Relaxed surfaces of Sc4AlN3 (P63/mmc)

Miller indices refer to the conventional cell with roughly a = 3.2 Å, c = 25.0 Å. A slab's termination, or an adsorbate's site, needn't be the most stable one. Unless it was free, the lattice is the bulk crystal's, which may come from another functional.

A (10-10) slab with N6Sc12 beyond the crystal's formula (Al6N24Sc36), relaxed in r2SCAN:
66
Lattice="3.194 0 0 0 24.8945 0 0 0 26.8864" pbc="T T F"
Sc 1.597 1.264 7.582
Sc 1.597 11.183 7.582
N 0 2.517 8.37
N 0 9.93 8.37
Sc 0 13.824 8.411
Sc 0 23.518 8.411
Sc 1.597 3.738 9.236
Sc 1.597 8.709 9.236
N 1.597 12.538 9.242
N 1.597 24.804 9.242
Sc 1.597 16.391 9.416
Sc 1.597 20.951 9.416
Sc 0 1.204 10.223
Sc 0 11.243 10.223
N 0 15.199 10.229
N 0 22.143 10.229
Al 0 6.224 10.29
N 1.597 2.609 11.074
N 1.597 9.838 11.074
Sc 1.597 13.785 11.147
Sc 1.597 23.557 11.147
Al 1.597 18.671 11.317
Sc 0 3.761 11.98
Sc 0 8.686 11.98
N 0 12.484 12.053
N 0 24.858 12.053
Sc 0 16.268 12.161
Sc 0 21.074 12.161
Al 1.597 6.224 12.797
Sc 1.597 1.246 12.966
Sc 1.597 11.201 12.966
N 1.597 15.091 13.046
N 1.597 22.251 13.046
N 0 2.644 13.84
N 0 9.804 13.84
Sc 0 13.693 13.92
Sc 0 23.649 13.92
Al 0 18.671 14.089
Sc 1.597 3.821 14.726
Sc 1.597 8.626 14.726
N 1.597 0.037 14.834
N 1.597 12.411 14.834
Sc 1.597 16.209 14.907
Sc 1.597 21.133 14.907
Al 0 6.224 15.569
Sc 0 1.338 15.74
Sc 0 11.109 15.74
N 0 15.057 15.813
N 0 22.285 15.813
Al 1.597 18.671 16.597
N 1.597 2.752 16.657
N 1.597 9.695 16.657
Sc 1.597 13.651 16.663
Sc 1.597 23.69 16.663
Sc 0 3.944 17.47
Sc 0 8.503 17.47
N 0 0.091 17.644
N 0 12.356 17.644
Sc 0 16.185 17.651
Sc 0 21.157 17.651
Sc 1.597 1.377 18.475
Sc 1.597 11.071 18.475
N 1.597 14.965 18.517
N 1.597 22.377 18.517
Sc 0 13.711 19.304
Sc 0 23.63 19.304

A (10-10) slab with N4Sc10 beyond the crystal's formula (Al6N22Sc34), relaxed in r2SCAN:
62
Lattice="3.194 0 0 0 24.8945 0 0 0 26.8864" pbc="T T F"
Sc 1.597 1.259 7.581
N 0 2.512 8.365
Sc 0 23.512 8.411
Sc 0 13.828 8.56
Sc 1.597 3.737 9.229
N 1.597 24.798 9.24
Sc 1.597 8.605 9.279
N 1.597 12.654 9.313
Sc 1.597 16.42 9.438
Sc 1.597 20.946 9.419
Sc 0 1.2 10.22
Sc 0 11.32 10.192
N 0 22.139 10.232
Al 0 6.201 10.293
N 0 15.225 10.256
N 1.597 9.849 10.962
N 1.597 2.602 11.07
Sc 1.597 23.554 11.147
Sc 1.597 13.819 11.223
Al 1.597 18.681 11.324
Sc 0 8.691 11.936
Sc 0 3.748 11.976
N 0 12.478 12.046
N 0 24.855 12.052
Sc 0 16.302 12.21
Sc 0 21.072 12.164
Al 1.597 6.227 12.756
Sc 1.597 11.196 12.936
Sc 1.597 1.242 12.964
N 1.597 22.25 13.049
N 1.597 15.099 13.082
N 0 2.644 13.837
N 0 9.795 13.804
Sc 0 23.652 13.922
Sc 0 13.699 13.951
Al 0 18.667 14.13
Sc 1.597 3.822 14.722
Sc 1.597 8.592 14.677
N 1.597 0.039 14.834
N 1.597 12.416 14.84
Sc 1.597 21.146 14.91
Sc 1.597 16.203 14.95
Al 0 6.213 15.563
Sc 0 1.341 15.74
Sc 0 11.076 15.663
N 0 22.292 15.817
N 0 15.045 15.924
N 1.597 9.67 16.63
Al 1.597 18.694 16.593
N 1.597 2.755 16.654
Sc 1.597 13.575 16.695
Sc 1.597 23.695 16.667
Sc 0 8.475 17.448
Sc 0 3.948 17.467
N 0 0.097 17.647
N 0 12.24 17.573
Sc 0 16.289 17.608
Sc 0 21.157 17.658
Sc 1.597 11.067 18.326
Sc 1.597 1.383 18.475
N 1.597 22.383 18.521
Sc 0 23.635 19.306

A (10-10) slab with Sc6 beyond the crystal's formula (Al8N24Sc38), relaxed in r2SCAN:
70
Lattice="3.194 0 0 0 24.8945 0 0 0 29.6525" pbc="T T F"
Sc 1.597 11.054 7.607
N 0 9.83 8.419
Sc 0 13.718 8.385
N 1.597 12.446 9.232
Sc 1.597 8.62 9.317
Sc 1.597 3.944 9.404
Sc 1.597 16.28 9.382
Sc 0 11.173 10.244
N 0 15.101 10.179
Sc 0 1.397 10.288
Al 0 6.247 10.432
N 1.597 9.804 11.136
Sc 1.597 13.721 11.121
N 1.597 2.669 11.153
Sc 1.597 23.663 11.221
Al 1.597 18.622 11.351
N 0 0.027 12.015
Sc 0 21.024 12.005
Sc 0 3.827 12.121
Sc 0 8.678 12.071
N 0 12.447 12.055
Sc 0 16.221 12.086
Al 1.597 6.24 12.934
N 1.597 22.262 12.883
Sc 1.597 1.311 13.018
Sc 1.597 11.197 12.983
N 1.597 15.068 12.998
Al 0 18.66 13.826
N 0 9.809 13.909
Sc 0 13.707 13.895
Sc 0 23.628 13.904
N 0 2.656 13.958
N 1.597 0 14.826
Sc 1.597 8.656 14.829
N 1.597 12.447 14.826
Sc 1.597 16.238 14.823
Sc 1.597 21.074 14.771
Sc 1.597 3.821 14.882
Sc 0 1.267 15.748
N 0 15.086 15.743
N 0 22.239 15.695
Al 0 6.234 15.827
Sc 0 11.187 15.757
Sc 1.597 23.584 16.634
N 1.597 9.827 16.654
Sc 1.597 13.697 16.669
Al 1.597 18.655 16.718
N 1.597 2.633 16.77
Sc 0 21.067 17.531
Sc 0 3.87 17.648
Sc 0 8.674 17.567
N 0 12.447 17.597
Sc 0 16.216 17.582
N 0 24.868 17.637
Al 1.597 6.272 18.301
Sc 1.597 1.232 18.431
Sc 1.597 11.174 18.531
N 1.597 15.09 18.517
N 1.597 22.226 18.5
Al 0 18.648 19.22
Sc 0 13.722 19.408
Sc 0 23.498 19.364
N 0 9.793 19.474
Sc 1.597 20.95 20.249
Sc 1.597 8.614 20.27
Sc 1.597 16.274 20.336
N 1.597 12.448 20.42
N 0 15.065 21.233
Sc 0 11.176 21.267
Sc 1.597 13.84 22.045
